Relaxed point defects in GeTe (Fm-3m)

Each is one defect in a periodic cell, named by the atoms that it adds and removes. Nearby atoms may have rearranged, and its site needn't be the most stable one. Unless it was free, the lattice is the bulk crystal's, which may come from another functional.

One Te vacancy (Ge27Te26, charge +2), relaxed in r2SCAN+rVV10:
53
Lattice="8.9168 0 -8.9168 0 8.9168 -8.9168 8.9168 8.9168 0" pbc="T T T"
Ge 9.028 8.954 -17.732
Ge 14.985 14.915 -17.74
Te 8.826 8.904 -14.974
Te 14.746 14.865 -14.969
Ge 6.082 8.866 -14.753
Ge 11.998 15.002 -14.758
Ge 9.01 5.993 -14.747
Te 8.806 5.915 -11.997
Te 5.846 8.883 -11.988
Te 11.782 8.859 -12.003
Te 8.787 11.859 -11.977
Te 14.716 11.86 -12.034
Te 11.783 14.863 -12.005
Ge 8.936 3.006 -11.757
Ge 6.053 5.985 -11.791
Ge 12.009 6.001 -11.771
Ge 3.092 8.868 -11.762
Ge 9.021 8.909 -11.778
Ge 6.06 11.916 -11.791
Ge 11.968 11.913 -11.776
Ge 9.025 14.914 -11.781
Te 5.858 11.858 -9.058
Te 8.807 2.953 -9.032
Te 5.836 5.917 -9.029
Te 11.778 5.923 -9.014
Te 2.861 8.905 -9.006
Te 8.815 8.899 -9.025
Te 14.756 8.894 -9.026
Te 11.801 11.872 -9.008
Te 8.814 14.836 -9.028
Ge 6.089 3.007 -8.908
Ge 3.103 5.993 -8.837
Ge 9.022 5.979 -8.822
Ge 6.07 8.907 -8.829
Ge 12.025 8.905 -8.833
Ge 9.025 11.938 -8.819
Te 5.911 2.942 -6.125
Te 8.817 5.923 -6.058
Te 2.864 5.961 -6.056
Te 5.833 8.855 -6.056
Te 11.788 8.859 -6.049
Te 8.83 11.873 -6.033
Ge 6.062 11.911 -5.881
Ge 3.1 2.974 -5.839
Ge 8.781 2.999 -5.81
Ge 6.073 6 -5.834
Ge 3.096 8.737 -5.831
Ge 9.014 8.904 -5.826
Te 5.845 5.918 -3.07
Te 8.809 8.895 -3.077
Te 2.801 2.943 -3.008
Ge 6.051 8.909 -2.874
Ge 3.118 2.999 -0.144

One Te vacancy (Ge27Te26, charge -2), loosely relaxed in r2SCAN+rVV10:
53
Lattice="8.9168 0 -8.9168 0 8.9168 -8.9168 8.9168 8.9168 0" pbc="T T T"
Ge 9.067 9.063 -17.699
Ge 14.99 14.895 -17.664
Ge 11.992 11.884 -17.486
Te 8.775 9.011 -14.943
Ge 11.824 11.526 -14.935
Te 14.658 14.908 -14.94
Ge 8.839 5.991 -14.785
Ge 6.036 8.956 -14.75
Ge 9.274 11.889 -14.774
Ge 14.686 11.998 -14.73
Ge 12.119 8.952 -14.648
Ge 12.03 11.998 -12.09
Te 11.811 14.907 -12.106
Te 8.788 5.984 -11.983
Te 5.835 8.972 -12
Te 11.789 8.957 -11.954
Te 8.813 11.94 -12
Te 14.771 11.952 -11.983
Ge 9.061 3.07 -11.812
Ge 6.057 6.016 -11.782
Ge 11.996 5.978 -11.812
Ge 3.094 8.955 -11.81
Ge 9.024 9.019 -11.777
Ge 14.992 8.997 -11.77
Ge 6.054 12.018 -11.787
Ge 9.099 14.896 -11.779
Te 2.889 9.013 -9.073
Te 11.792 11.964 -9.127
Te 8.826 3.048 -9.012
Ge 3.066 5.996 -9.008
Te 5.853 5.984 -9.046
Te 11.797 5.99 -8.969
Te 8.812 9.009 -9.029
Te 14.767 8.962 -9.028
Te 5.83 11.936 -9.02
Te 8.839 14.919 -8.998
Ge 6.037 3.071 -8.783
Ge 9.059 6.062 -8.79
Ge 6.069 9.02 -8.823
Ge 12.023 8.956 -8.794
Ge 9.066 12.038 -8.779
Te 2.824 6.149 -6.096
Te 11.783 8.95 -6.054
Te 5.808 2.999 -6.03
Te 8.867 5.992 -6.038
Te 5.876 8.955 -6.046
Te 8.715 11.969 -6.044
Ge 6.031 5.978 -5.854
Ge 11.915 11.793 -5.927
Ge 9.043 8.958 -5.818
Te 2.885 3 -3.11
Te 5.85 5.985 -3.069
Te 8.805 8.961 -3.063

One Ge vacancy (Ge26Te27, charge -2), relaxed in r2SCAN+rVV10:
53
Lattice="8.9168 0 -8.9168 0 8.9168 -8.9168 8.9168 8.9168 0" pbc="T T T"
Te 11.983 11.912 -14.771
Te 14.955 14.88 -14.759
Te 9.008 8.939 -14.735
Ge 11.762 11.852 -12.007
Ge 14.742 14.868 -12.003
Ge 8.822 8.897 -11.909
Te 9.021 5.953 -11.777
Te 6.062 8.935 -11.785
Te 12.023 8.941 -11.814
Te 9.028 11.936 -11.778
Te 14.971 11.902 -11.783
Te 12.006 14.878 -11.807
Ge 8.826 5.866 -9.005
Ge 14.77 5.974 -9.034
Ge 5.922 8.896 -9.015
Ge 11.879 8.905 -9
Ge 14.773 11.795 -9.031
Ge 8.834 11.954 -9.003
Ge 11.739 14.852 -9.032
Te 15.007 8.935 -8.854
Te 9.023 2.976 -8.813
Te 12.018 5.946 -8.832
Te 6.067 5.956 -8.818
Te 3.115 8.939 -8.832
Te 9.043 8.957 -8.789
Te 6.067 11.931 -8.822
Te 12.013 11.906 -8.84
Te 9.023 14.904 -8.814
Ge 8.792 2.936 -6.087
Ge 5.825 5.933 -6.072
Ge 11.753 5.921 -6.075
Ge 2.825 8.893 -6.093
Ge 14.741 8.897 -6.123
Ge 5.825 11.845 -6.066
Ge 11.757 11.847 -6.071
Ge 8.798 14.85 -6.093
Ge 8.829 8.904 -5.953
Te 11.958 8.94 -5.882
Te 6.043 2.992 -5.844
Te 9.013 5.944 -5.819
Te 3.073 5.961 -5.847
Te 6.032 8.939 -5.825
Te 9.006 11.909 -5.828
Ge 5.828 2.91 -3.091
Ge 2.845 5.934 -3.09
Ge 8.8 5.975 -3.06
Ge 5.84 8.896 -3.082
Ge 11.711 8.899 -3.08
Ge 8.8 11.794 -3.056
Te 3.086 2.993 -2.883
Te 6.054 5.975 -2.872
Te 8.987 8.935 -2.831
Ge 2.828 2.933 -0.123

One interstitial Te atom (Ge27Te28, charge -2), loosely relaxed in r2SCAN+rVV10:
55
Lattice="8.9168 0 -8.9168 0 8.9168 -8.9168 8.9168 8.9168 0" pbc="T T T"
Te 11.425 11.684 -15.36
Ge 11.74 14.416 -15.025
Te 15.111 15.116 -14.89
Te 9.036 8.942 -14.748
Te 13.28 12.711 -13.395
Ge 14.639 14.677 -12.076
Ge 8.794 8.864 -11.999
Ge 14.786 8.956 -11.953
Ge 5.92 11.808 -11.925
Te 8.977 5.999 -11.807
Te 6.025 8.945 -11.823
Te 8.862 11.948 -11.81
Te 11.979 9.054 -11.748
Te 11.84 15.153 -11.632
Te 15.32 11.716 -11.475
Ge 11.632 11.811 -11.474
Ge 8.779 5.99 -9.052
Ge 5.837 8.871 -9.046
Ge 11.771 8.93 -8.965
Ge 17.742 8.976 -9.011
Te 6.015 11.94 -8.951
Ge 8.844 11.958 -8.963
Te 8.938 3.052 -8.9
Te 6.029 5.99 -8.874
Te 11.957 5.986 -8.928
Ge 2.846 6.063 -8.909
Ge 5.935 2.909 -8.837
Te 3.094 8.948 -8.807
Te 9.019 8.965 -8.812
Te 14.977 8.958 -8.818
Te 8.994 14.946 -8.837
Te 11.972 11.948 -8.695
Ge 6.306 11.834 -6.157
Ge 8.77 3.009 -6.063
Ge 5.875 5.868 -6.056
Ge 8.85 8.927 -6.052
Ge 14.787 8.934 -6.051
Ge 8.911 14.949 -6.069
Ge 2.905 8.803 -6.019
Te 5.941 3.058 -5.894
Te 8.942 5.98 -5.866
Te 6.08 9.05 -5.85
Ge 11.931 11.736 -5.9
Te 9.124 11.943 -5.876
Te 3.09 5.98 -5.847
Te 12.035 8.872 -5.811
Ge 8.771 5.923 -3.086
Ge 0.123 2.923 -2.993
Te 3.046 3.075 -2.988
Ge 2.866 5.883 -3.042
Ge 11.792 8.948 -3.047
Te 5.992 6.02 -2.93
Te 9.041 8.975 -2.861
Ge 2.858 3.027 -0.173
Ge 5.817 5.924 -0.153

One interstitial Ge atom (Ge28Te27, charge +4), loosely relaxed in r2SCAN+rVV10:
55
Lattice="8.9168 0 -8.9168 0 8.9168 -8.9168 8.9168 8.9168 0" pbc="T T T"
Te 14.993 14.782 -14.991
Te 8.994 8.9 -14.806
Te 11.971 11.888 -14.78
Ge 14.197 14.208 -12.558
Ge 8.886 9.087 -12.088
Ge 11.649 11.841 -12.014
Te 9.125 5.873 -11.819
Te 11.949 8.873 -11.809
Te 6.076 9.094 -11.761
Te 14.969 11.789 -11.787
Te 8.946 11.898 -11.828
Te 11.772 14.778 -11.754
Ge 6.673 6.654 -11.168
Ge 8.773 11.775 -9.058
Ge 8.863 5.76 -8.971
Ge 14.677 5.97 -9.034
Ge 11.708 8.806 -9.021
Ge 14.68 11.856 -8.99
Te 8.986 2.895 -8.855
Te 8.986 8.83 -8.856
Te 14.929 8.876 -8.853
Ge 5.742 9.079 -8.94
Te 6.012 11.898 -8.893
Ge 11.735 14.699 -8.946
Te 11.96 5.911 -8.839
Te 3.036 8.897 -8.842
Te 11.951 11.841 -8.836
Te 9.004 14.776 -8.841
Te 6.04 5.883 -8.713
Ge 5.807 11.837 -6.183
Ge 8.796 2.857 -6.109
Ge 11.721 5.897 -6.096
Ge 8.8 8.807 -6.12
Ge 2.817 8.91 -6.092
Ge 14.716 8.928 -6.088
Ge 11.749 11.788 -6.073
Ge 8.873 14.705 -6.098
Te 6.021 2.96 -5.896
Te 3.047 5.947 -5.863
Te 8.991 5.912 -5.884
Ge 5.778 6.012 -5.908
Te 6.024 8.872 -5.887
Te 11.969 8.877 -5.869
Te 8.997 11.843 -5.89
Ge 5.751 3.141 -3.165
Ge 8.805 5.987 -3.154
Ge 5.747 8.865 -3.164
Ge 8.84 11.863 -3.153
Ge 3 6.022 -3.118
Ge 11.752 8.933 -3.115
Te 3.028 2.954 -2.902
Te 6.019 5.98 -2.91
Te 8.995 8.88 -2.918
Ge 8.762 8.82 -0.155
Ge 2.806 2.857 -0.115

One interstitial Ge atom (Ge28Te27, charge +2), loosely relaxed in r2SCAN+rVV10:
55
Lattice="8.9168 0 -8.9168 0 8.9168 -8.9168 8.9168 8.9168 0" pbc="T T T"
Te 11.873 11.46 -14.881
Te 9.028 8.924 -14.757
Te 15.14 15.121 -14.849
Ge 13.217 13.549 -13.495
Ge 11.757 5.887 -11.956
Ge 8.831 8.872 -11.982
Ge 11.723 11.636 -12.045
Ge 5.897 6.254 -11.94
Te 9.001 5.922 -11.772
Te 11.996 8.872 -11.77
Te 6.056 9.012 -11.785
Te 9.027 11.873 -11.787
Te 15.04 11.755 -11.727
Te 11.899 15.145 -11.611
Ge 11.781 2.99 -9.031
Ge 8.821 5.905 -9.011
Ge 5.848 8.867 -9.001
Ge 11.772 8.959 -8.996
Ge 8.815 11.827 -9.011
Ge 14.764 11.813 -8.991
Ge 11.758 14.905 -8.911
Te 9.026 3.015 -8.813
Te 6.067 5.919 -8.838
Te 12.023 5.97 -8.823
Te 3.079 8.916 -8.809
Te 9.02 8.935 -8.817
Te 14.982 8.921 -8.84
Te 6.052 11.867 -8.81
Te 11.992 11.893 -8.844
Te 9.018 14.894 -8.822
Ge 11.675 6.113 -6.15
Ge 5.872 5.881 -6.079
Ge 2.848 8.721 -6.062
Ge 8.833 8.962 -6.059
Ge 14.815 8.973 -6.087
Ge 5.775 11.637 -6.104
Ge 11.749 11.864 -6.079
Ge 8.917 14.911 -6.075
Ge 8.799 2.994 -6.049
Te 6.039 3.034 -5.843
Te 3.111 5.815 -5.811
Te 9.01 5.978 -5.819
Te 12.03 8.834 -5.819
Te 6.07 8.873 -5.845
Te 9.002 11.897 -5.848
Ge 5.837 3.093 -3.078
Ge 5.865 8.917 -3.051
Ge 8.845 11.815 -3.064
Ge 8.827 5.939 -3.036
Ge 11.742 8.99 -3.025
Te 3.084 3.04 -2.885
Te 6.065 5.957 -2.862
Te 8.997 8.923 -2.857
Ge 5.878 5.93 -0.089
Ge 8.817 8.9 -0.094

One interstitial Ge atom (Ge28Te27, charge +3, atomic moments summing to 0.6 μB), relaxed in r2SCAN+rVV10:
55
Lattice="8.9168 0 -8.9168 0 8.9168 -8.9168 8.9168 8.9168 0" pbc="T T T"
Te 15.166 15.036 -14.996
Te 9.028 8.922 -14.775
Te 11.952 11.699 -14.8
Ge 13.581 13.741 -13.166
Ge 8.839 8.916 -12.029
Ge 11.687 11.691 -12.013
Te 9.012 5.914 -11.765
Te 11.966 8.883 -11.786
Te 6.049 8.987 -11.787
Te 8.978 11.864 -11.796
Te 15.036 11.707 -11.727
Ge 6.204 6.299 -11.638
Te 11.76 15.045 -11.587
Ge 8.842 5.874 -8.991
Ge 14.76 5.93 -9.001
Ge 5.8 8.91 -8.991
Ge 11.748 8.921 -9.019
Ge 8.792 11.792 -9.04
Ge 14.714 11.815 -8.986
Te 6.044 11.86 -8.861
Ge 11.738 14.876 -8.897
Te 9.018 2.991 -8.82
Te 6.072 5.915 -8.831
Te 12.009 5.957 -8.836
Te 3.063 8.92 -8.809
Te 9.012 8.92 -8.826
Te 14.951 8.917 -8.847
Te 11.969 11.886 -8.835
Te 8.993 14.887 -8.844
Ge 8.797 2.95 -6.069
Ge 11.71 6.009 -6.115
Ge 2.849 8.866 -6.064
Ge 8.811 8.919 -6.081
Ge 14.759 8.921 -6.085
Ge 5.814 11.684 -6.143
Ge 11.744 11.858 -6.086
Ge 8.935 14.875 -6.092
Ge 5.833 5.901 -5.991
Te 6.034 3.019 -5.865
Te 6.05 8.879 -5.872
Te 9.002 11.887 -5.868
Te 3.113 5.89 -5.807
Te 8.998 5.958 -5.831
Te 12 8.841 -5.841
Ge 5.789 3.111 -3.122
Ge 2.925 5.91 -3.075
Ge 8.836 5.945 -3.071
Ge 5.809 8.873 -3.102
Ge 11.747 8.928 -3.074
Ge 8.851 11.821 -3.115
Te 3.055 3.022 -2.888
Te 6.022 5.946 -2.899
Te 8.995 8.923 -2.886
Ge 2.844 2.955 -0.114
Ge 8.786 8.905 -0.126

Te in place of one Ge atom (Ge26Te28, charge +2), relaxed in r2SCAN+rVV10:
54
Lattice="8.9168 0 -8.9168 0 8.9168 -8.9168 8.9168 8.9168 0" pbc="T T T"
Ge 12.02 11.948 -17.744
Ge 14.961 14.867 -17.734
Te 9.151 8.944 -17.618
Te 11.768 11.864 -14.988
Te 14.75 14.835 -14.984
Ge 5.968 8.942 -14.756
Te 8.732 8.89 -14.78
Ge 14.957 11.923 -14.758
Ge 11.994 14.827 -14.769
Ge 9.019 11.948 -14.746
Te 8.797 5.935 -11.99
Te 5.807 8.898 -12.027
Te 11.798 8.897 -12.022
Te 8.802 11.863 -11.99
Te 14.741 11.866 -12.01
Te 11.764 14.834 -12.005
Ge 3.08 8.937 -11.888
Ge 9.031 3.019 -11.808
Ge 6.051 5.945 -11.793
Ge 9.085 8.948 -11.788
Ge 14.979 8.934 -11.785
Ge 6.052 11.92 -11.791
Ge 12.011 11.923 -11.809
Ge 9.029 14.872 -11.802
Te 3.058 8.893 -9.104
Te 8.814 3.098 -9.022
Te 5.841 5.934 -9.036
Te 11.791 5.936 -9.038
Te 8.784 8.906 -9.038
Te 14.74 8.897 -9.024
Te 5.837 11.86 -9.034
Te 11.787 11.859 -9.041
Te 8.813 14.744 -9.021
Ge 6.039 3.02 -8.814
Ge 3.106 5.902 -8.829
Ge 9.062 5.998 -8.781
Ge 6.058 8.949 -8.754
Ge 12.006 8.93 -8.827
Ge 9.057 11.877 -8.783
Te 5.831 2.96 -6.065
Te 2.854 5.92 -6.068
Te 11.766 8.888 -6.084
Te 8.796 5.94 -6.043
Te 5.811 8.897 -6.036
Te 8.795 11.859 -6.045
Ge 3.077 3.025 -5.853
Ge 3.076 8.926 -5.856
Ge 0.103 5.908 -5.824
Ge 6.039 5.953 -5.837
Ge 9.028 8.932 -5.843
Te 2.851 2.961 -3.089
Te 5.825 5.925 -3.094
Te 8.802 8.896 -3.102
Ge 3.093 5.947 -2.893

Ge in place of one Te atom (Ge28Te26, charge -2), relaxed in r2SCAN+rVV10:
54
Lattice="8.9168 0 -8.9168 0 8.9168 -8.9168 8.9168 8.9168 0" pbc="T T T"
Ge 11.776 9.277 -14.968
Ge 11.788 14.49 -14.96
Ge 14.486 11.88 -14.939
Te 9.047 8.951 -14.757
Ge 11.938 11.894 -14.825
Te 14.969 14.872 -14.758
Ge 11.808 11.877 -12.269
Ge 8.813 8.925 -12.017
Ge 14.75 14.84 -11.996
Te 9.03 5.965 -11.782
Te 6.06 8.939 -11.789
Te 12.002 8.942 -11.786
Te 9.055 11.904 -11.778
Te 14.957 11.906 -11.801
Te 12.001 14.872 -11.79
Ge 8.801 5.906 -9.029
Ge 5.818 8.926 -9.018
Ge 11.784 8.92 -9.017
Ge 8.81 11.865 -9.021
Ge 14.726 11.872 -9.02
Ge 11.785 14.809 -9.026
Ge 11.757 2.956 -8.855
Te 9.014 2.986 -8.828
Te 6.064 5.963 -8.81
Te 12.003 5.951 -8.789
Te 9.04 8.938 -8.809
Te 14.98 8.928 -8.809
Te 3.082 8.951 -8.796
Te 6.068 11.904 -8.786
Te 11.993 11.91 -8.798
Te 9.039 14.874 -8.807
Ge 8.958 2.955 -6.074
Ge 5.819 5.909 -6.03
Ge 8.814 8.919 -6.048
Ge 14.735 8.927 -6.036
Ge 11.852 11.896 -5.978
Ge 8.803 14.808 -6.049
Te 6.129 2.985 -5.838
Te 9.054 5.949 -5.839
Te 3.097 5.978 -5.828
Te 6.057 8.942 -5.842
Te 12.013 8.945 -5.828
Te 9.041 11.909 -5.85
Ge 5.838 2.963 -3.072
Ge 2.886 5.907 -3.095
Ge 8.81 5.893 -3.105
Ge 5.83 8.905 -3.086
Ge 11.797 8.924 -3.097
Ge 8.812 11.87 -3.107
Te 6.06 5.955 -2.871
Te 9.033 8.929 -2.864
Te 3.092 2.985 -2.794
Ge 5.815 5.896 -0.105
Ge 8.797 8.898 -0.117
